Relaxed structures: R-3 ZnGeO3(0001) on P63mc CdS(0001)A

3 cells of ZnGeO3(0001) on 4 of CdS(0001)A, with [01-10] along [11-20]; the film is strained by −3.5% and −3.5% in the plane and +2.8% along its normal. The learned potential PET-MAD placed the film on the substrate, for up to three pairs of terminations. DFT then relaxed up to 6 Å on each side of the interface, with the rest of the substrate held and the rest of the film rigid, and the same atoms of each slab alone.

The interface (28 Cd, 24 Ge, 72 O, 28 S and 24 Zn atoms), relaxed in r2SCAN+rVV10:
176
Lattice="8.2985 0 0 -4.1492 7.1867 0 0 0 56" pbc="T T F"
Cd -0.062 2.398 7.432
S 4.138 4.802 8.363
S 1.906 1.29 8.729
S 6.316 1.287 8.727
S -0.014 4.655 8.729
Cd 4.098 2.542 9.388
Cd 2.188 5.937 9.387
Cd -2.219 5.955 9.404
Cd -0.033 2.427 10.133
S 4.149 2.393 11.997
S -2.072 5.99 12.008
S 2.072 5.99 12.001
S 0.002 2.389 12.505
Cd 2.075 1.198 12.923
Cd 6.224 1.198 12.923
Cd 0 4.791 12.923
Cd 4.149 4.791 12.923
S 2.075 1.198 15.464
S 6.224 1.198 15.464
S 0 4.791 15.464
S 4.149 4.791 15.464
Cd 0 2.396 16.304
Cd 4.149 2.396 16.304
Cd -2.075 5.989 16.304
Cd 2.075 5.989 16.304
S 0 2.396 18.844
S 4.149 2.396 18.844
S -2.075 5.989 18.844
S 2.075 5.989 18.844
Cd 2.075 1.198 19.684
Cd 6.224 1.198 19.684
Cd 0 4.791 19.684
Cd 4.149 4.791 19.684
S 2.075 1.198 22.225
S 6.224 1.198 22.225
S 0 4.791 22.225
S 4.149 4.791 22.225
Cd 0 2.396 23.064
Cd 4.149 2.396 23.064
Cd -2.075 5.989 23.064
Cd 2.075 5.989 23.064
S 4.274 2.253 25.593
S 0.104 2.578 25.59
S -2.253 5.998 25.594
S 2.085 6.001 25.605
Cd 2.096 1.218 26.374
Cd 6.464 1.198 26.412
Cd 4.043 4.622 26.408
Cd -0.096 4.996 26.409
S 2.122 1.232 28.88
S 6.902 1.261 28.919
S 3.915 4.263 28.923
S -0.277 5.364 28.922
Cd 4.558 1.62 29.58
Cd 0.57 3.147 29.587
Cd -2.89 6.108 29.575
Zn 7.541 1.139 31.138
Zn 3.491 3.778 31.142
Zn -0.499 5.969 31.144
O 3.554 1.916 31.793
O 0.825 2.128 31.792
O -2.143 6.845 31.792
O 6.094 2.111 31.9
O -0.612 4.226 31.897
O 1.907 4.495 31.858
O 5.056 4.55 31.898
O 3.564 6.598 31.86
O 0.913 6.981 31.859
Ge 2.129 1.234 32.745
Ge 2.13 6.026 32.848
Ge -2.02 3.629 32.878
Ge 4.899 1.25 33.024
Ge 0.731 3.624 33.024
Ge -3.39 6.016 33.023
O 2.019 2.697 33.95
O 6.163 0.317 34.023
O 0.918 0.408 33.95
O 3.452 0.598 33.95
O 5.042 2.795 34.039
O -0.677 2.977 34.041
O -2.126 5.119 34.039
O 0.908 5.187 34.022
O 3.468 5.386 34.023
Zn -0.625 1.217 34.895
Zn 3.492 3.63 34.895
Zn -0.626 6.043 34.895
Zn 2.131 1.236 35.674
Zn -2.018 3.632 35.715
Zn 2.131 6.028 35.698
O 6.338 1.873 36.572
O 0.578 2.065 36.572
O 3.626 2.168 36.571
O 2.189 4.268 36.572
O 4.727 4.461 36.572
O -0.523 4.563 36.571
O -1.96 6.664 36.572
O 0.578 6.856 36.572
O 3.626 6.959 36.571
Ge 4.897 1.237 37.515
Ge 0.748 3.632 37.515
Ge -3.402 6.028 37.515
Ge -0.635 1.236 37.788
Ge 3.514 3.632 37.788
Ge -0.635 6.027 37.788
O 0.635 0.305 38.732
O 3.684 0.407 38.73
O 6.221 0.601 38.731
O 4.784 2.701 38.732
O -0.466 2.803 38.73
O 2.072 2.996 38.731
O 0.635 5.096 38.732
O 3.684 5.199 38.73
O -2.078 5.392 38.731
Zn 2.13 1.236 39.606
Zn -2.019 3.632 39.606
Zn 2.13 6.028 39.606
Zn 4.897 1.236 40.421
Zn 0.748 3.632 40.421
Zn -3.401 6.028 40.421
O 0.806 1.873 41.296
O 3.344 2.065 41.295
O 6.392 2.168 41.294
O 4.955 4.268 41.296
O -0.805 4.461 41.295
O 2.243 4.563 41.294
O 0.806 6.664 41.296
O 3.344 6.856 41.295
O -1.906 6.959 41.294
Ge -0.635 1.237 42.238
Ge 3.514 3.632 42.238
Ge -0.635 6.028 42.238
Ge 2.131 1.236 42.512
Ge -2.018 3.632 42.512
Ge 2.131 6.027 42.512
O 3.401 0.305 43.455
O 6.45 0.407 43.454
O 0.689 0.601 43.455
O -0.748 2.701 43.455
O 2.301 2.803 43.454
O 4.838 2.996 43.455
O 3.401 5.096 43.455
O -1.849 5.199 43.454
O 0.689 5.392 43.455
Zn 4.896 1.237 44.345
Zn 0.747 3.632 44.345
Zn -3.402 6.028 44.345
Zn -0.635 1.237 45.12
Zn 3.514 3.632 45.12
Zn -0.635 6.028 45.12
O 3.554 1.891 46.035
O 0.851 2.144 46.034
O 6.134 2.071 46.035
O -0.595 4.287 46.035
O 1.984 4.466 46.035
O 5 4.54 46.034
O 3.554 6.682 46.035
O -2.165 6.862 46.035
O 0.851 6.935 46.034
Ge 2.13 1.236 47.049
Ge -2.02 3.632 47.049
Ge 2.13 6.028 47.049
Ge 4.896 1.236 47.199
Ge 0.747 3.632 47.199
Ge -3.402 6.027 47.199
O 6.107 0.309 48.199
O 0.943 0.353 48.198
O 3.487 0.649 48.196
O 1.958 2.704 48.199
O 5.092 2.749 48.198
O -0.662 3.045 48.196
O -2.191 5.1 48.199
O 0.943 5.145 48.198
O 3.487 5.441 48.196
Zn -0.638 1.237 48.568
Zn 3.512 3.633 48.568
Zn -0.638 6.028 48.568

The strained slab of R-3 ZnGeO3(0001) alone (24 Ge, 72 O and 24 Zn atoms), relaxed in r2SCAN+rVV10:
120
Lattice="8.2985 0 0 -4.1492 7.1867 0 0 0 30.24" pbc="T T F"
Zn -0.635 1.238 6.566
Zn 3.514 3.633 6.565
Zn -0.635 6.029 6.566
O 3.54 1.824 6.936
O 6.083 2.12 6.935
O 0.919 2.164 6.936
O -0.609 4.219 6.936
O 1.934 4.516 6.935
O 5.068 4.56 6.936
O 3.541 6.614 6.936
O -2.215 6.911 6.935
O 0.919 6.956 6.936
Ge 2.131 1.237 7.935
Ge -2.018 3.633 7.935
Ge 2.132 6.029 7.934
Ge 4.898 1.238 8.085
Ge 0.748 3.633 8.084
Ge -3.401 6.029 8.085
O 6.176 0.331 9.098
O 0.895 0.403 9.099
O 3.473 0.583 9.098
O 2.027 2.727 9.098
O 5.044 2.799 9.099
O -0.676 2.979 9.098
O -2.123 5.122 9.099
O 0.895 5.194 9.099
O 3.473 5.373 9.098
Zn -0.634 1.237 10.014
Zn 3.515 3.632 10.014
Zn -0.634 6.028 10.014
Zn 2.131 1.237 10.788
Zn -2.018 3.632 10.788
Zn 2.131 6.028 10.788
O 6.338 1.873 11.679
O 0.578 2.065 11.678
O 3.626 2.168 11.678
O 2.189 4.268 11.679
O 4.727 4.461 11.678
O -0.523 4.563 11.678
O -1.96 6.664 11.679
O 0.578 6.856 11.678
O 3.626 6.959 11.678
Ge 4.897 1.237 12.621
Ge 0.748 3.632 12.621
Ge -3.402 6.028 12.621
Ge -0.635 1.236 12.895
Ge 3.514 3.632 12.895
Ge -0.635 6.027 12.895
O 0.635 0.305 13.838
O 3.684 0.407 13.837
O 6.221 0.601 13.838
O 4.784 2.701 13.838
O -0.466 2.803 13.837
O 2.072 2.996 13.838
O 0.635 5.096 13.838
O 3.684 5.199 13.837
O -2.078 5.392 13.838
Zn 2.13 1.236 14.713
Zn -2.019 3.632 14.713
Zn 2.13 6.028 14.713
Zn 4.897 1.236 15.528
Zn 0.748 3.632 15.528
Zn -3.401 6.028 15.528
O 0.806 1.873 16.402
O 3.344 2.065 16.402
O 6.392 2.168 16.401
O 4.955 4.268 16.402
O -0.805 4.461 16.402
O 2.243 4.563 16.401
O 0.806 6.664 16.402
O 3.344 6.856 16.402
O -1.906 6.959 16.401
Ge -0.635 1.237 17.345
Ge 3.514 3.632 17.345
Ge -0.635 6.028 17.345
Ge 2.131 1.236 17.618
Ge -2.018 3.632 17.618
Ge 2.131 6.027 17.618
O 3.401 0.305 18.562
O 6.45 0.407 18.56
O 0.689 0.601 18.561
O -0.748 2.701 18.562
O 2.301 2.803 18.56
O 4.838 2.996 18.561
O 3.401 5.096 18.562
O -1.849 5.199 18.56
O 0.689 5.392 18.561
Zn 4.896 1.237 19.451
Zn 0.747 3.632 19.451
Zn -3.402 6.028 19.451
Zn -0.635 1.237 20.226
Zn 3.514 3.632 20.226
Zn -0.635 6.028 20.226
O 3.554 1.891 21.142
O 0.851 2.144 21.141
O 6.134 2.071 21.141
O -0.595 4.287 21.142
O 1.984 4.466 21.141
O 5 4.54 21.141
O 3.554 6.682 21.142
O -2.165 6.862 21.141
O 0.851 6.935 21.141
Ge 2.13 1.236 22.155
Ge -2.02 3.632 22.155
Ge 2.13 6.028 22.155
Ge 4.896 1.236 22.305
Ge 0.747 3.632 22.305
Ge -3.402 6.027 22.305
O 6.107 0.309 23.305
O 0.943 0.353 23.304
O 3.487 0.649 23.303
O 1.958 2.704 23.305
O 5.092 2.749 23.304
O -0.662 3.045 23.303
O -2.191 5.1 23.305
O 0.943 5.145 23.304
O 3.487 5.441 23.303
Zn -0.638 1.237 23.675
Zn 3.512 3.633 23.675
Zn -0.638 6.028 23.675

The interface (28 Cd, 24 Ge, 72 O, 28 S and 24 Zn atoms), relaxed in r2SCAN+rVV10:
176
Lattice="8.2985 0 0 -4.1492 7.1867 0 0 0 56" pbc="T T F"
S 2.058 1.144 6.817
S -0.062 4.819 6.819
S 4.183 4.824 6.821
Cd 0.375 2.621 7.801
Cd 3.745 2.622 7.797
Cd 2.059 5.546 7.797
Cd -2.087 5.992 7.778
S -0.014 2.397 10.291
S 4.146 2.396 10.289
S -2.083 5.993 10.342
S 2.067 5.999 10.288
Cd 2.066 1.191 11.124
Cd 6.214 1.201 11.124
Cd -0.017 4.802 11.124
Cd 4.15 4.799 11.124
S 2.075 1.198 13.665
S 6.224 1.198 13.665
S 0 4.791 13.665
S 4.149 4.791 13.665
Cd 0 2.396 14.505
Cd 4.149 2.396 14.505
Cd -2.075 5.989 14.505
Cd 2.075 5.989 14.505
S 0 2.396 17.046
S 4.149 2.396 17.046
S -2.075 5.989 17.046
S 2.075 5.989 17.046
Cd 2.075 1.198 17.885
Cd 6.224 1.198 17.885
Cd 0 4.791 17.885
Cd 4.149 4.791 17.885
S 2.075 1.198 20.426
S 6.224 1.198 20.426
S 0 4.791 20.426
S 4.149 4.791 20.426
Cd 0 2.396 21.266
Cd 4.149 2.396 21.266
Cd -2.075 5.989 21.266
Cd 2.075 5.989 21.266
S 0 2.396 23.806
S 4.149 2.396 23.806
S -2.075 5.989 23.806
S 2.075 5.989 23.806
Cd 6.223 1.222 24.567
Cd -0.022 4.78 24.566
Cd 4.167 4.781 24.556
Cd 2.073 1.2 24.893
S 6.211 1.21 27.075
S -0.01 4.796 27.073
S 4.16 4.79 27.06
Cd 2.079 5.99 27.295
S 2.068 1.206 27.626
Cd -0.154 2.484 28.216
Cd 4.286 2.49 28.239
Cd -2.077 5.83 28.23
S 6.216 3.604 29.527
Zn 6.165 3.645 31.778
Zn 2.014 1.251 32.114
Zn 2.015 6.043 32.099
O 0.427 2.14 32.395
O 3.581 2.179 32.392
O 2.038 4.226 32.395
O -2.112 6.618 32.396
O 0.43 6.93 32.398
O 3.577 6.973 32.398
O 6.189 1.875 32.462
O 4.616 4.505 32.455
O -0.617 4.557 32.464
Ge 4.787 1.257 33.419
Ge 0.622 3.649 33.416
Ge 4.782 6.03 33.415
Ge 7.537 1.262 33.562
Ge 3.409 3.647 33.558
Ge -0.755 6.032 33.562
O 0.527 0.351 34.551
O 3.533 0.415 34.556
O 6.122 0.589 34.584
O 4.651 2.724 34.604
O -0.58 2.802 34.606
O 1.978 2.988 34.554
O 0.533 5.137 34.582
O 3.534 5.21 34.576
O -2.178 5.417 34.604
Zn 2.012 1.252 35.489
Zn 6.162 3.647 35.453
Zn 2.014 6.041 35.498
Zn 4.781 1.256 36.28
Zn 0.624 3.647 36.28
Zn 4.782 6.039 36.278
O 0.687 1.889 37.161
O 3.225 2.081 37.16
O 6.273 2.184 37.16
O 4.836 4.284 37.161
O -0.925 4.477 37.16
O 2.124 4.579 37.16
O 0.687 6.68 37.161
O 3.225 6.872 37.16
O -2.026 6.975 37.16
Ge 7.544 1.253 38.104
Ge 3.394 3.648 38.104
Ge -0.755 6.044 38.104
Ge 2.012 1.252 38.377
Ge 6.161 3.648 38.377
Ge 2.012 6.043 38.377
O 3.282 0.321 39.321
O 6.331 0.423 39.319
O 0.569 0.617 39.32
O -0.867 2.716 39.321
O 2.181 2.819 39.319
O 4.719 3.012 39.32
O 3.282 5.112 39.321
O -1.968 5.215 39.319
O 0.569 5.408 39.32
Zn 4.777 1.252 40.195
Zn 0.628 3.648 40.195
Zn 4.777 6.043 40.195
Zn 7.544 1.252 41.01
Zn 3.395 3.648 41.01
Zn -0.754 6.043 41.01
O 3.453 1.889 41.885
O 5.991 2.081 41.884
O 0.74 2.184 41.883
O -0.696 4.284 41.885
O 1.842 4.477 41.884
O 4.89 4.579 41.883
O 3.453 6.68 41.885
O -2.308 6.872 41.884
O 0.741 6.975 41.883
Ge 2.011 1.253 42.827
Ge 6.161 3.648 42.827
Ge 2.011 6.044 42.827
Ge 4.778 1.252 43.101
Ge 0.628 3.648 43.101
Ge 4.778 6.043 43.101
O 6.048 0.321 44.044
O 0.798 0.423 44.043
O 3.336 0.617 44.043
O 1.899 2.716 44.044
O 4.948 2.819 44.043
O -0.814 3.012 44.043
O -2.25 5.112 44.044
O 0.798 5.215 44.043
O 3.336 5.408 44.043
Zn 7.543 1.253 44.934
Zn 3.394 3.648 44.934
Zn -0.755 6.044 44.934
Zn 2.011 1.253 45.708
Zn 6.161 3.648 45.708
Zn 2.011 6.044 45.708
O 6.201 1.907 46.624
O 0.482 2.087 46.624
O 3.498 2.16 46.623
O 2.052 4.303 46.624
O 4.631 4.482 46.624
O -0.651 4.556 46.623
O -2.097 6.698 46.624
O 0.482 6.878 46.624
O 3.498 6.951 46.623
Ge 4.777 1.252 47.638
Ge 0.627 3.648 47.638
Ge 4.777 6.043 47.638
Ge 7.543 1.252 47.788
Ge 3.394 3.648 47.788
Ge -0.755 6.043 47.788
O 0.456 0.325 48.787
O 3.59 0.369 48.787
O 6.134 0.665 48.785
O 4.605 2.72 48.787
O -0.559 2.765 48.787
O 1.985 3.061 48.785
O 0.456 5.116 48.787
O 3.59 5.161 48.787
O -2.164 5.457 48.785
Zn 2.009 1.253 49.157
Zn 6.159 3.649 49.157
Zn 2.009 6.044 49.157
